Relaxed structures from a DFT study of gaseous InHF; name: fluorohydridoindium

They can include metastable forms and fragments. An ion may have rearranged or come apart. Learned potentials proposed many of the starting structures.

The neutral form of InHF (1 F, 1 H and 1 In atoms, doublet), relaxed in ωB97X-D3(BJ):
3
pbc="F F F"
In -0.631 0.243 0.093
H 0.2 0.631 -1.415
F 0.431 -0.874 1.322

The cation of InHF (1 F, 1 H and 1 In atoms, charge +1, singlet), relaxed in ωB97X-D3(BJ):
3
pbc="F F F"
In -0.011 0.033 -0.063
H -0.269 0.847 -1.46
F 0.28 -0.881 1.523

The anion of InHF (1 F, 1 H and 1 In atoms, charge -1, singlet), relaxed in ωB97X-D3(BJ):
3
pbc="F F F"
In -0.825 0.372 0.048
H 0.477 0.464 -1.337
F 0.348 -0.836 1.289
